Relaxed surfaces of Mg8Rh5 (Fd-3m)

Miller indices refer to the conventional cell with roughly a = 12.1 Å. A slab's termination, or an adsorbate's site, needn't be the most stable one. Unless it was free, the lattice is the bulk crystal's, which may come from another functional.

A (111) slab (64 Mg and 40 Rh atoms), relaxed in r2SCAN with the first 38 atoms held:
104
Lattice="8.4901 0 0 0 14.7052 0 0 0 28.2042" pbc="T T F"
Rh 2.123 6.127 11.503
Rh 6.368 13.48 11.503
Rh 6.368 1.927 12.617
Rh 4.853 4.551 12.617
Rh 7.882 4.551 12.617
Rh 2.123 9.28 12.617
Rh 0.608 11.903 12.617
Rh 3.637 11.903 12.617
Mg 2.123 4.082 12.949
Mg 0.351 7.15 12.949
Mg 3.894 7.15 12.949
Mg 6.368 11.435 12.949
Mg 4.596 14.502 12.949
Mg 8.139 14.502 12.949
Rh 2.123 1.225 13.113
Rh 6.368 8.578 13.113
Mg 0 2.451 14.102
Mg 4.245 2.451 14.102
Mg 6.368 6.127 14.102
Mg 0 9.803 14.102
Mg 4.245 9.803 14.102
Mg 2.123 13.48 14.102
Rh 6.368 3.676 15.091
Rh 2.123 11.029 15.091
Mg 6.368 0.82 15.256
Mg 0.351 5.105 15.256
Mg 3.894 5.105 15.256
Mg 2.123 8.172 15.256
Mg 4.596 12.457 15.256
Mg 8.139 12.457 15.256
Rh 0.608 0.351 15.587
Rh 3.637 0.351 15.587
Rh 2.123 2.975 15.587
Rh 4.853 7.704 15.587
Rh 7.882 7.704 15.587
Rh 6.368 10.327 15.587
Rh 2.123 6.127 16.702
Rh 6.368 13.48 16.702
Mg 4.261 12.222 7.149
Mg 8.475 12.222 7.149
Mg 6.368 1.329 7.27
Mg 2.123 3.62 8.055
Mg 4.363 7.62 8.168
Mg 8.372 7.62 8.168
Rh 6.368 13.473 8.29
Mg 0.432 0.155 8.376
Mg 3.813 0.155 8.376
Mg 6.368 10.518 8.416
Rh 2.123 6.221 8.601
Rh 2.123 12.666 8.676
Rh 4.671 2.657 8.839
Rh 8.065 2.657 8.839
Rh 0.635 10.224 8.787
Rh 3.611 10.224 8.787
Rh 6.368 5.691 8.851
Rh 2.123 1.604 9.589
Rh 6.368 8.276 9.563
Mg 0.258 5.111 9.989
Mg 3.987 5.111 9.989
Mg 6.368 0.846 10.073
Mg 2.123 8.289 10.079
Mg 4.594 12.413 10.068
Mg 8.141 12.413 10.068
Mg 6.368 3.67 10.571
Mg 2.123 11.065 10.737
Mg 2.123 14.056 11.091
Mg 4.694 9.561 11.154
Mg 8.042 9.561 11.154
Mg 0.329 2.233 11.289
Mg 3.916 2.233 11.289
Mg 6.368 6.479 11.322
Mg 4.635 2.647 16.908
Mg 8.101 2.647 16.908
Mg 2.123 12.985 16.938
Mg 6.368 5.688 17.069
Mg 0.425 10.086 17.061
Mg 3.82 10.086 17.061
Mg 6.368 8.635 17.47
Mg 2.123 1.152 17.747
Mg 2.123 3.999 18.06
Mg 0.309 7.22 18.165
Mg 3.936 7.22 18.165
Mg 6.368 11.423 18.231
Mg 4.611 14.497 18.172
Mg 8.124 14.497 18.172
Rh 6.368 3.558 18.616
Rh 2.123 11.106 18.836
Rh 0.326 2.326 19.403
Rh 3.919 2.326 19.403
Rh 6.368 7.001 19.388
Rh 4.829 9.442 19.381
Rh 7.907 9.442 19.381
Rh 2.123 13.662 19.467
Rh 2.123 5.95 19.673
Mg 4.643 4.94 19.929
Mg 8.092 4.94 19.929
Mg 2.123 8.795 19.961
Rh 6.368 13.681 19.97
Mg 6.368 1.616 20.227
Mg 0.044 11.945 20.16
Mg 4.201 11.945 20.16
Mg 0.381 0.197 20.936
Mg 3.864 0.197 20.936
Mg 2.123 3.438 20.907

A (111) slab (32 Mg and 20 Rh atoms), relaxed in r2SCAN with the first 21 atoms held:
52
Lattice="8.4901 0 0 -4.245 7.3526 0 0 0 27.2155" pbc="T T F"
Mg -0.351 2.248 11.216
Mg 4.596 2.248 11.216
Mg 2.123 6.533 11.216
Rh -2.123 6.127 11.503
Rh 2.123 1.927 12.617
Rh 0.608 4.551 12.617
Rh 3.637 4.551 12.617
Mg -2.123 4.082 12.949
Mg -3.894 7.15 12.949
Mg -0.351 7.15 12.949
Rh 6.368 1.225 13.113
Mg 0 2.451 14.102
Mg 4.245 2.451 14.102
Mg 2.123 6.127 14.102
Rh 2.123 3.676 15.091
Mg 2.123 0.82 15.256
Mg -0.351 5.105 15.256
Mg 4.596 5.105 15.256
Rh 4.853 0.351 15.587
Rh 7.882 0.351 15.587
Rh 6.368 2.975 15.587
Mg 2.123 1.314 7.154
Mg 0.076 4.858 7.154
Mg 4.169 4.858 7.154
Rh -2.123 6.127 8.21
Mg 4.63 0.222 8.31
Mg 8.105 0.222 8.31
Mg 6.368 3.232 8.31
Rh 0.608 2.802 8.726
Rh 3.637 2.802 8.726
Rh 2.123 5.425 8.726
Rh 6.368 1.225 9.779
Mg 2.123 0.818 10.034
Mg -0.353 5.106 10.034
Mg 4.598 5.106 10.034
Mg 2.123 3.676 10.668
Rh -2.123 6.127 16.87
Mg 0.404 2.684 17.012
Mg 3.841 2.684 17.012
Mg 2.123 5.66 17.012
Mg 6.368 1.225 17.51
Mg -2.123 3.928 18.194
Mg -4.027 7.227 18.194
Mg -0.218 7.227 18.194
Rh 2.123 3.676 18.691
Rh -0.559 2.128 19.364
Rh 4.804 2.128 19.364
Rh 2.123 6.773 19.364
Rh -2.123 6.127 19.553
Mg 2.123 1.475 19.901
Mg 0.217 4.777 19.901
Mg 4.029 4.777 19.901

A (100) slab (32 Mg and 20 Rh atoms), relaxed in r2SCAN with the first 20 atoms held:
52
Lattice="8.4901 0 0 0 8.4901 0 0 0 25.8498" pbc="T T F"
Mg 2.123 4.245 10.669
Rh 4.853 4.245 11.243
Rh 7.882 4.245 11.243
Mg 6.368 2.123 11.673
Mg 6.368 6.368 11.673
Rh 4.853 0 12.102
Rh 7.882 0 12.102
Mg 2.123 0 12.676
Mg 0.351 2.474 13.173
Mg 3.894 2.474 13.173
Rh 2.123 4.245 13.173
Mg 0.351 6.016 13.173
Mg 3.894 6.016 13.173
Mg 6.368 4.245 13.67
Rh 6.368 1.515 14.245
Rh 6.368 6.975 14.245
Mg 0 0 14.674
Mg 4.245 0 14.674
Rh 2.123 1.515 15.104
Rh 2.123 6.975 15.104
Mg 4.535 1.741 7.184
Mg 8.2 1.741 7.184
Mg 4.535 6.749 7.184
Mg 8.2 6.749 7.184
Rh 6.368 0 7.426
Mg 2.123 0 7.777
Rh 2.123 2.702 8.309
Rh 2.123 5.788 8.309
Mg 4.366 4.245 8.612
Mg 8.369 4.245 8.612
Rh 6.368 2.53 9.015
Rh 6.368 5.96 9.015
Mg 6.368 0 9.851
Rh 2.123 0 10.239
Mg 0.362 1.802 10.179
Mg 3.883 1.802 10.179
Mg 0.362 6.689 10.179
Mg 3.883 6.689 10.179
Mg 2.123 4.245 15.701
Mg 4.58 2.413 16.227
Mg 8.155 2.413 16.227
Rh 6.368 4.245 16.208
Mg 4.58 6.077 16.227
Mg 8.155 6.077 16.227
Mg 6.368 0 16.711
Rh 0.766 0 17.034
Rh 3.479 0 17.034
Rh 0.528 4.245 17.821
Rh 3.717 4.245 17.821
Mg 2.123 2.154 17.942
Mg 2.123 6.336 17.942
Mg 6.368 4.245 18.643

A (311) slab (48 Mg and 30 Rh atoms), relaxed in r2SCAN with the first 29 atoms held:
78
Lattice="8.4901 0 0 -4.245 14.0792 0 0 0 25.2065" pbc="T T F"
Mg 6.368 4.692 10.796
Mg 2.123 7.04 10.793
Mg -2.123 9.388 10.79
Rh 0.608 9.143 11.309
Rh 3.637 9.143 11.309
Mg -0.351 11.837 11.396
Mg 4.596 11.837 11.396
Rh 2.123 2.653 11.569
Mg 2.123 13.651 11.701
Rh -2.123 13.439 12.151
Rh 6.368 2.286 12.346
Mg -0.351 6.718 12.301
Mg 4.596 6.718 12.301
Mg 0 3.84 12.603
Mg 4.245 3.84 12.603
Mg 2.123 10.879 12.603
Mg 0.351 0.962 12.906
Mg 3.894 0.962 12.906
Rh 2.123 5.393 12.86
Rh -2.123 8.32 13.056
Mg 2.123 8.108 13.505
Rh 6.368 5.027 13.638
Mg -0.351 9.922 13.811
Mg 4.596 9.922 13.811
Rh 0.608 12.616 13.897
Rh 3.637 12.616 13.897
Mg 6.368 0.64 14.413
Mg 2.123 2.988 14.41
Mg -2.123 12.371 14.416
Mg 6.367 1.372 7.066
Rh 0.512 1.49 7.926
Rh 3.731 1.49 7.926
Mg -0.559 3.939 7.951
Mg 4.803 3.939 7.95
Mg 2.123 6.11 8.189
Rh -2.122 8.712 8.205
Rh 6.367 5.896 8.505
Mg 0.317 13.161 8.735
Mg 3.928 13.16 8.735
Mg -0.061 10.241 8.782
Mg 4.306 10.241 8.782
Mg 2.122 3.227 8.946
Rh 2.122 8.768 9.023
Rh 6.368 0.697 9.416
Mg -0.277 7.412 9.367
Mg 4.521 7.413 9.367
Rh -2.122 11.807 9.403
Mg 2.122 0.402 9.829
Rh 2.122 11.409 9.991
Rh 0.568 4.971 10.179
Rh 3.677 4.971 10.179
Mg -0.276 2.18 10.295
Mg 4.521 2.18 10.294
Mg 0.253 5.453 14.856
Mg 3.992 5.454 14.856
Rh -0.598 2.76 15.054
Rh 4.842 2.76 15.054
Rh 2.123 10.449 15.187
Mg -2.122 7.241 15.298
Mg 0.276 0.289 15.837
Mg 3.97 0.288 15.837
Rh 2.122 6.813 15.846
Rh -2.122 9.848 15.93
Rh 2.123 13.006 16.189
Mg 6.368 4.536 16.381
Mg 0.449 8.648 16.386
Mg 3.797 8.647 16.386
Mg -0.097 11.523 16.469
Mg 4.343 11.523 16.469
Rh 2.123 1.791 16.722
Mg 6.367 1.6 17.029
Rh -2.123 13.088 17.013
Rh -0.376 6.31 17.225
Rh 4.622 6.31 17.225
Mg 0.594 3.776 17.264
Mg 3.652 3.776 17.264
Mg -2.122 8.168 18.024
Mg 2.123 6.397 18.288

A (331) slab (64 Mg and 40 Rh atoms), relaxed in r2SCAN with the first 41 atoms held:
104
Lattice="8.4901 0 0 4.245 18.5037 0 0 0 25.164" pbc="T T F"
Mg 3.894 12.741 10.612
Mg 8.842 12.741 10.612
Rh 4.853 1.529 10.713
Rh 7.882 1.529 10.713
Mg 2.123 0.971 10.845
Mg 4.596 6.737 11.306
Mg 8.139 6.737 11.306
Mg 2.123 8.278 11.303
Mg 4.596 9.819 11.301
Mg 8.139 9.819 11.301
Mg 4.245 17.53 11.303
Mg 8.49 17.53 11.303
Mg 10.613 15.585 11.762
Rh 4.853 15.026 11.893
Rh 7.882 15.026 11.893
Mg 3.894 3.815 11.994
Mg 8.842 3.815 11.994
Rh 10.613 13.147 12.336
Rh 2.123 5.914 12.485
Mg 6.368 12.664 12.45
Mg 6.368 2.435 12.681
Rh 6.368 5.077 12.682
Rh 10.613 18.296 12.679
Mg 10.613 10.709 12.911
Rh 6.368 17.459 12.876
Rh 6.368 10.226 13.025
Mg 0.351 1.055 13.367
Mg 3.894 1.055 13.367
Rh 3.637 8.347 13.468
Rh 9.098 8.347 13.468
Mg 6.368 7.788 13.6
Mg 4.245 5.843 14.058
Mg 8.49 5.843 14.058
Mg 3.894 13.554 14.06
Mg 8.842 13.554 14.06
Mg 6.368 15.095 14.058
Mg 3.894 16.637 14.056
Mg 8.842 16.637 14.056
Mg 2.123 3.899 14.516
Rh 4.853 3.34 14.648
Rh 7.882 3.34 14.648
Mg 2.123 7.515 7.101
Rh 2.123 4.888 7.504
Mg 6.368 15.51 7.545
Rh 10.613 10.065 7.601
Rh 10.613 17.183 7.624
Rh 6.368 4.068 7.786
Mg 4.526 6.061 7.802
Mg 8.209 6.061 7.802
Mg 10.613 12.762 8
Rh 4.95 13.262 8.182
Rh 7.785 13.262 8.182
Mg 6.368 1.416 8.311
Mg 4.452 10.721 8.333
Mg 8.283 10.721 8.333
Mg 3.962 3.189 8.543
Mg 8.773 3.189 8.543
Mg 4.549 18.251 8.518
Mg 8.186 18.251 8.518
Mg 3.736 15.452 9.111
Mg 8.999 15.452 9.111
Rh 3.627 8.294 9.164
Rh 9.109 8.294 9.164
Mg 6.368 8.604 9.198
Rh 6.368 6.117 9.521
Mg 2.123 5.957 9.742
Rh 6.368 16.816 9.849
Rh 6.368 11.515 9.935
Mg 6.368 14.205 10.042
Rh 10.613 17.807 9.96
Rh 10.613 10.618 10.106
Rh 2.123 3.44 10.221
Mg 6.368 3.725 10.28
Mg 4.598 10.663 14.77
Mg 8.137 10.663 14.77
Mg 6.368 1.107 15.057
Rh 2.123 1.443 15.093
Mg 2.123 9.206 15.326
Rh 6.368 12.788 15.331
Rh 6.368 5.544 15.407
Rh 2.123 6.586 15.514
Rh 10.613 11.912 15.554
Mg 6.368 17.477 15.74
Rh 10.613 17.197 15.872
Rh 4.897 15.15 16.115
Rh 7.838 15.15 16.115
Mg 4.721 7.913 16.23
Mg 8.014 7.913 16.23
Mg 10.613 14.668 16.182
Mg 4.008 1.573 16.713
Mg 8.727 1.573 16.713
Mg 3.936 5.103 16.833
Mg 8.799 5.103 16.833
Mg 4.299 12.72 16.994
Mg 8.436 12.72 16.994
Mg 6.368 3.396 17.062
Rh 3.57 10.183 17.175
Rh 9.165 10.183 17.175
Mg 6.368 10.414 17.246
Rh 6.368 0.666 17.567
Mg 8.848 17.032 17.632
Mg 12.378 17.032 17.632
Rh 6.368 6.208 17.72
Mg 2.123 7.929 17.82

A (110) slab (48 Mg and 30 Rh atoms), relaxed in r2SCAN with the first 28 atoms held:
78
Lattice="8.4901 0 0 0 12.0068 0 0 0 27.0751" pbc="T T F"
Mg 6.368 3.002 11.415
Mg 2.123 9.005 11.415
Mg 0.351 4.503 11.766
Mg 3.894 4.503 11.766
Mg 4.596 7.504 11.766
Mg 8.139 7.504 11.766
Rh 6.368 0.43 12.023
Rh 2.123 11.577 12.023
Mg 0 0 13.538
Mg 4.245 0 13.538
Mg 2.123 1.998 13.538
Rh 4.853 2.572 13.538
Rh 7.882 2.572 13.538
Rh 2.123 4.503 13.538
Mg 6.368 5 13.538
Mg 2.123 7.007 13.538
Rh 6.368 7.504 13.538
Rh 0.608 9.435 13.538
Rh 3.637 9.435 13.538
Mg 6.368 10.009 13.538
Rh 6.368 0.43 15.052
Rh 2.123 11.577 15.052
Mg 0.351 4.503 15.309
Mg 3.894 4.503 15.309
Mg 4.596 7.504 15.309
Mg 8.139 7.504 15.309
Mg 6.368 3.002 15.66
Mg 2.123 9.005 15.66
Mg 7.968 7.746 7.053
Mg 6.472 3.043 7.259
Mg 1.689 9.838 7.569
Rh 1.935 7.092 7.927
Rh 6.441 5.543 8.043
Mg 4.917 10.42 8.047
Mg 3.691 1.335 8.133
Mg 0.614 0.746 8.313
Rh 7.572 10.442 8.391
Mg 4.12 5.977 9.014
Mg 0.102 5.847 9.222
Rh 4.914 3.408 9.288
Mg 2.136 3.729 9.273
Rh 3.508 8.627 9.335
Mg 6.426 0.823 9.386
Rh 7.911 3.266 9.356
Mg 6.247 8.059 9.354
Rh 0.468 8.507 9.456
Rh 2.641 11.332 9.463
Rh 6.327 5.53 10.751
Rh 2.165 6.404 10.78
Mg 8.152 10.629 10.943
Mg 3.849 1.448 11.014
Mg 4.714 10.502 11.016
Mg 0.475 1.543 11.113
Mg 0.475 1.543 15.963
Mg 3.849 1.448 16.062
Mg 4.714 10.502 16.059
Mg 8.152 10.629 16.132
Rh 6.327 5.53 16.324
Rh 2.165 6.404 16.295
Rh 0.468 8.507 17.619
Rh 2.641 11.332 17.612
Mg 6.426 0.823 17.69
Rh 7.911 3.266 17.719
Mg 6.247 8.059 17.722
Rh 3.508 8.627 17.74
Rh 4.914 3.408 17.787
Mg 2.136 3.729 17.802
Mg 0.102 5.847 17.853
Mg 4.12 5.977 18.061
Rh 7.572 10.442 18.685
Mg 0.614 0.746 18.762
Mg 3.691 1.335 18.942
Rh 6.441 5.543 19.032
Mg 4.917 10.42 19.028
Rh 1.935 7.092 19.148
Mg 1.689 9.838 19.506
Mg 6.472 3.043 19.816
Mg 7.968 7.746 20.022

A (210) slab (64 Mg and 40 Rh atoms), relaxed in r2SCAN with the first 39 atoms held:
104
Lattice="12.0068 0 0 -6.0034 13.424 0 0 0 24.9845" pbc="T T F"
Mg 9.005 5.37 10.526
Mg 6.003 12.082 10.526
Rh 3.431 11.505 10.718
Mg 4.503 3.578 10.753
Mg 7.504 2.911 10.975
Rh 6.433 5.562 11.103
Mg -4.006 10.068 11.197
Rh -1.501 10.068 11.197
Mg 1.004 10.068 11.197
Rh 0.43 1.15 11.292
Mg 1.501 3.801 11.419
Mg 10.506 3.134 11.642
Rh 3.431 8.631 11.676
Mg 3.002 1.342 11.868
Mg 6.003 8.054 11.868
Rh 8.575 7.478 12.061
Mg 1.501 12.975 12.095
Mg -1.501 12.308 12.317
Rh 5.574 1.535 12.445
Mg -1.004 6.041 12.54
Rh 1.501 6.041 12.54
Mg 4.006 6.041 12.54
Rh 5.574 10.547 12.634
Mg 4.503 13.197 12.762
Rh 8.575 4.604 13.019
Mg -4.503 12.531 12.984
Mg 6.003 4.027 13.211
Mg 3.002 10.739 13.211
Rh 3.431 3.451 13.403
Mg -1.501 8.948 13.437
Mg 1.501 8.281 13.66
Rh 0.43 10.931 13.787
Mg 1.004 2.014 13.882
Mg 8.001 2.014 13.882
Rh 10.506 2.014 13.882
Rh 6.433 6.52 13.977
Mg 7.504 9.17 14.104
Mg 4.503 8.503 14.327
Rh 3.431 0.577 14.361
Rh 7.826 8.109 7.138
Mg 5.285 7.688 7.411
Mg -1.801 8.88 7.376
Mg 7.883 1.853 7.615
Mg 3.072 0.074 7.662
Rh 5.765 0.158 7.707
Mg 0.1 6.614 7.735
Mg 4.728 2.605 7.754
Rh 2.721 7.018 7.969
Mg 4.772 11.603 8.101
Mg 7.245 4.895 8.243
Rh -2.508 6.321 8.19
Mg -4.372 10.648 8.238
Rh 4.726 5.074 8.401
Rh 0.621 0.078 8.621
Mg 2.215 4.576 8.633
Mg 1.589 11.762 8.585
Rh 0.421 9.156 8.767
Mg -0.035 2.655 8.904
Mg -1.255 11.364 9.04
Rh 9.439 3.4 9.051
Mg 3.055 9.327 9.059
Rh 2.525 2.033 9.409
Mg 7.555 7.635 9.535
Rh 7.42 0.598 9.732
Rh 5.594 9.555 9.685
Mg 9.993 0.695 9.773
Rh -0.398 5.112 9.89
Mg 4.887 0.69 9.999
Mg 4.385 6.929 9.951
Mg -1.438 7.778 10.133
Rh -3.397 12.632 10.229
Mg 1.48 7.142 10.299
Mg -0.001 13.414 14.431
Mg 8.969 6.662 14.457
Mg 1.52 4.948 14.796
Rh 2.607 12.867 14.831
Mg -1.522 4.25 15.087
Mg 4.882 11.458 15.078
Rh 5.578 2.425 15.227
Rh -0.46 6.961 15.177
Mg -2.037 11.387 15.235
Mg 4.579 5.017 15.346
Rh -4.603 11.449 15.341
Mg 7.523 4.427 15.746
Rh 2.531 10.006 15.673
Rh -2.609 8.703 15.976
Mg 10.646 0.859 16.143
Mg 3.064 2.767 16.051
Mg -0.082 9.445 16.147
Rh 0.478 2.888 16.228
Mg 1.521 0.325 16.4
Mg 2.016 7.481 16.428
Rh 0.574 11.992 16.403
Rh 4.532 7.177 16.551
Mg 7.087 7.387 16.577
Mg 7.469 1.148 16.67
Rh -2.431 6.148 16.819
Mg 4.673 0.402 16.873
Rh 2.695 5.137 17.125
Mg 4.745 9.551 17.342
Mg 0.074 5.301 17.351
Mg 3.028 11.976 17.394
Rh 5.746 11.969 17.374
Mg -4.057 10.309 17.485

A (310) slab (96 Mg and 60 Rh atoms), relaxed in r2SCAN with the first 62 atoms held:
156
Lattice="12.0068 0 0 0 18.9844 0 0 0 26.2742" pbc="T T F"
Rh 9.435 6.239 10.967
Rh 8.575 15.731 10.967
Mg 1.501 0.478 11.081
Mg 4.503 9.97 11.081
Mg 0 5.695 11.239
Mg 6.003 15.188 11.239
Mg 7.504 1.421 11.396
Mg 10.506 10.913 11.396
Rh 2.572 5.152 11.51
Rh 3.431 14.644 11.51
Rh 11.577 8.271 11.644
Rh 6.433 17.763 11.644
Mg 4.503 0.792 11.71
Mg 1.501 10.284 11.71
Mg 5 3.797 12.188
Rh 7.504 3.797 12.188
Mg 10.009 3.797 12.188
Mg 9.005 8.543 12.188
Mg 1.004 13.289 12.188
Mg 8.001 13.289 12.188
Rh 10.506 13.289 12.188
Mg 9.005 18.035 12.188
Mg 4.503 6.802 12.666
Rh 6.433 8.815 12.731
Mg 1.501 16.294 12.666
Rh 11.577 18.307 12.731
Rh 2.572 2.442 12.865
Rh 3.431 11.934 12.865
Mg 7.504 6.173 12.98
Mg 10.506 15.665 12.98
Mg 0 1.898 13.137
Mg 6.003 11.391 13.137
Mg 1.501 7.116 13.294
Mg 4.503 16.608 13.294
Rh 9.435 1.355 13.409
Rh 8.575 10.847 13.409
Rh 0.43 4.474 13.543
Rh 5.574 13.967 13.543
Mg 10.506 6.487 13.609
Mg 7.504 15.98 13.609
Mg 1.998 0 14.086
Rh 4.503 0 14.086
Mg 7.007 0 14.086
Mg 3.002 4.746 14.086
Rh 1.501 9.492 14.086
Mg 4.006 9.492 14.086
Mg 11.003 9.492 14.086
Mg 3.002 14.238 14.086
Mg 7.504 3.005 14.564
Rh 5.574 5.018 14.63
Mg 10.506 12.497 14.564
Rh 0.43 14.51 14.63
Rh 8.575 8.137 14.764
Rh 9.435 17.63 14.764
Mg 4.503 2.376 14.878
Mg 1.501 11.868 14.878
Mg 6.003 7.594 15.036
Mg 0 17.086 15.036
Mg 10.506 3.319 15.193
Mg 7.504 12.811 15.193
Rh 3.431 7.05 15.307
Rh 2.572 16.542 15.307
Mg 6.04 3.936 7.32
Rh 8.652 4.143 7.499
Mg 4.088 8.054 7.819
Mg 1.962 17.853 7.881
Mg 10.766 18.704 7.907
Rh 3.547 3.081 7.975
Mg 7.197 9.081 7.985
Rh 6.331 6.511 8.162
Mg 8.984 6.691 8.153
Mg 9.076 16.338 8.219
Rh 11.764 16.294 8.24
Mg 1.103 1.86 8.325
Rh 10.563 2.202 8.302
Mg 4.707 11.106 8.27
Mg 8.035 1.893 8.531
Mg 9.761 11.451 8.619
Rh 7.149 11.562 8.646
Mg 1.442 4.849 8.806
Mg 4.77 14.38 8.882
Mg 0.035 9.542 9.076
Mg 5.923 18.954 9.093
Rh 3.385 0.659 9.171
Rh 11.462 6.974 9.178
Mg 7.661 13.954 9.181
Rh 6.605 16.414 9.166
Mg 10.475 4.475 9.263
Rh 2.651 9.887 9.256
Mg 4.408 5.158 9.428
Mg 1.557 14.603 9.373
Rh 9.435 8.942 9.616
Rh 5.523 2.531 9.702
Rh 8.535 18.476 9.653
Mg 7.496 4.58 9.793
Mg 10.701 14.254 9.839
Rh 0.348 12.062 9.881
Mg 1.971 7.542 10.233
Rh 4.549 7.578 10.202
Rh 1.42 17.012 10.172
Mg 3.99 17.078 10.22
Mg 2.994 12.308 10.269
Mg 2.919 2.888 10.388
Mg 7.084 7.475 10.428
Mg 10.895 17.147 10.439
Rh 5.638 12.555 10.643
Mg 10.449 1.193 10.696
Rh 0.328 3.104 10.72
Mg 7.533 10.523 10.858
Mg 1.529 2.766 15.416
Rh 11.642 0.734 15.631
Rh 6.332 10.185 15.554
Mg 4.446 12.096 15.579
Mg 1.08 5.815 15.846
Mg 4.891 15.126 15.835
Mg 8.922 10.401 15.887
Mg 8.997 0.981 16.005
Mg 7.975 5.747 16.041
Rh 10.552 5.711 16.072
Mg 9.993 15.196 16.054
Rh 7.423 15.262 16.102
Rh 6.352 1.227 16.393
Mg 4.698 18.02 16.435
Mg 1.493 8.709 16.481
Rh 11.526 10.758 16.573
Rh 2.532 13.798 16.621
Rh 3.432 4.347 16.658
Mg 10.412 8.131 16.846
Mg 7.56 17.671 16.901
Rh 8.655 3.402 17.018
Mg 4.471 8.814 17.011
Rh 5.459 6.315 17.096
Rh 9.388 12.63 17.103
Rh 0.602 15.86 17.108
Mg 1.657 18.32 17.093
Mg 6.039 3.747 17.199
Mg 11.926 13.32 17.182
Mg 10.773 17.893 17.392
Mg 7.445 8.44 17.468
Rh 1.145 1.727 17.628
Mg 3.758 1.838 17.655
Mg 2.031 11.397 17.743
Mg 7.106 11.429 17.949
Mg 10.711 2.183 18.004
Rh 4.559 11.087 17.972
Rh 5.76 15.98 18.034
Mg 2.981 6.598 18.121
Rh 0.328 6.778 18.112
Mg 3.073 15.936 18.055
Mg 1.193 4.208 18.289
Rh 9.55 10.208 18.299
Mg 4.762 13.569 18.367
Mg 7.965 14.42 18.394
Mg 10.091 5.235 18.455
Rh 2.649 9.146 18.776
Mg 0.036 9.353 18.954

A (211) slab (80 Mg and 50 Rh atoms), relaxed in r2SCAN with the first 42 atoms held:
130
Lattice="8.4901 0 0 0 20.7964 0 0 0 26.5944" pbc="T T F"
Rh 0.608 18.815 11.197
Rh 3.637 18.815 11.197
Rh 6.368 4.951 11.37
Mg 6.368 13.285 11.666
Mg 6.368 18.484 11.666
Mg 2.123 0 12.072
Rh 2.123 4.455 12.072
Rh 2.123 7.799 12.072
Mg 6.368 10.398 12.072
Rh 2.123 12.998 12.072
Rh 2.123 16.342 12.072
Mg 6.368 2.313 12.478
Mg 6.368 7.512 12.478
Rh 6.368 15.845 12.774
Rh 0.608 1.981 12.946
Rh 3.637 1.981 12.946
Mg 0.351 9.245 13.094
Mg 3.894 9.245 13.094
Mg 0.351 14.444 13.094
Mg 3.894 14.444 13.094
Mg 0 17.33 13.297
Mg 4.245 17.33 13.297
Mg 4.596 4.62 13.5
Mg 8.139 4.62 13.5
Mg 4.596 20.217 13.5
Mg 8.139 20.217 13.5
Rh 4.853 11.883 13.648
Rh 7.882 11.883 13.648
Rh 2.123 18.815 13.821
Mg 2.123 6.353 14.117
Mg 2.123 11.552 14.117
Rh 6.368 0.867 14.523
Mg 2.123 3.466 14.523
Rh 6.368 6.066 14.523
Rh 6.368 9.409 14.523
Mg 6.368 13.864 14.523
Rh 6.368 18.319 14.523
Mg 2.123 0.58 14.928
Mg 2.123 16.177 14.928
Rh 2.123 8.913 15.224
Rh 4.853 15.845 15.397
Rh 7.882 15.845 15.397
Rh 2.123 6.131 7.137
Mg 2.123 13.986 7.218
Rh 2.123 8.813 7.303
Mg 6.368 15.803 7.26
Mg 6.368 0.711 7.808
Mg 0.144 7.415 8.094
Mg 4.101 7.415 8.094
Mg 0.17 10.402 8.083
Mg 4.075 10.402 8.083
Rh 6.368 9.008 8.219
Mg 0.405 2.533 8.292
Mg 3.84 2.533 8.292
Rh 0.381 15.686 8.334
Rh 3.864 15.686 8.334
Mg 4.789 18.209 8.666
Mg 7.947 18.209 8.666
Mg 4.68 13.223 8.786
Mg 8.055 13.223 8.786
Rh 4.833 4.951 8.876
Rh 7.902 4.951 8.876
Rh 2.123 12.002 8.992
Mg 2.123 4.878 9.311
Mg 2.123 20.316 9.306
Rh 6.368 2.698 9.492
Mg 2.123 17.309 9.512
Mg 6.368 6.887 9.641
Rh 6.368 11.253 9.608
Rh 6.368 14.957 9.582
Rh 6.368 19.89 9.616
Mg 2.123 9.052 9.877
Mg 2.123 14.467 10.064
Rh 2.123 2.008 10.282
Rh 4.866 8.96 10.449
Rh 7.869 8.96 10.449
Mg 4.612 0.629 10.612
Mg 8.123 0.629 10.612
Mg 4.516 16.161 10.794
Mg 8.219 16.161 10.794
Mg 0.021 3.5 10.902
Mg 4.224 3.5 10.902
Mg 0.411 11.428 11.041
Mg 3.834 11.428 11.041
Mg 0.305 6.388 11.093
Mg 3.94 6.388 11.093
Mg 4.489 7.441 15.446
Mg 8.246 7.441 15.446
Mg 4.623 2.395 15.568
Mg 8.112 2.395 15.568
Mg 0.047 10.393 15.724
Mg 4.198 10.393 15.724
Mg 0.293 18.541 15.873
Mg 3.952 18.541 15.873
Rh 0.674 4.959 16.147
Rh 3.571 4.959 16.147
Mg 0.356 13.23 16.051
Mg 3.889 13.23 16.051
Rh 6.368 11.861 16.274
Mg 6.368 4.665 16.63
Mg 6.368 20.262 16.636
Rh 2.123 2.531 16.977
Mg 6.368 9.001 16.957
Rh 2.123 14.778 16.994
Mg 6.368 17.325 16.989
Rh 2.123 19.884 16.995
Mg 2.123 7.153 17.169
Rh 2.123 11.183 17.249
Mg 6.368 14.337 17.291
Rh 6.368 2.103 17.595
Rh 0.263 8.843 17.822
Rh 3.982 8.843 17.822
Mg 0.314 0.58 17.909
Mg 3.931 0.58 17.909
Mg 0.502 16.422 17.925
Mg 3.743 16.422 17.925
Rh 4.763 18.862 18.31
Rh 7.972 18.862 18.31
Mg 0.066 3.463 18.403
Mg 4.179 3.463 18.403
Rh 2.123 4.981 18.397
Mg 4.792 11.227 18.41
Mg 7.943 11.227 18.41
Mg 4.753 6.447 18.609
Mg 7.983 6.447 18.609
Mg 2.123 13.185 18.838
Rh 6.368 4.443 19.213
Mg 2.123 18.79 19.173
Rh 6.368 8.649 19.3
Mg 2.123 9.615 19.375
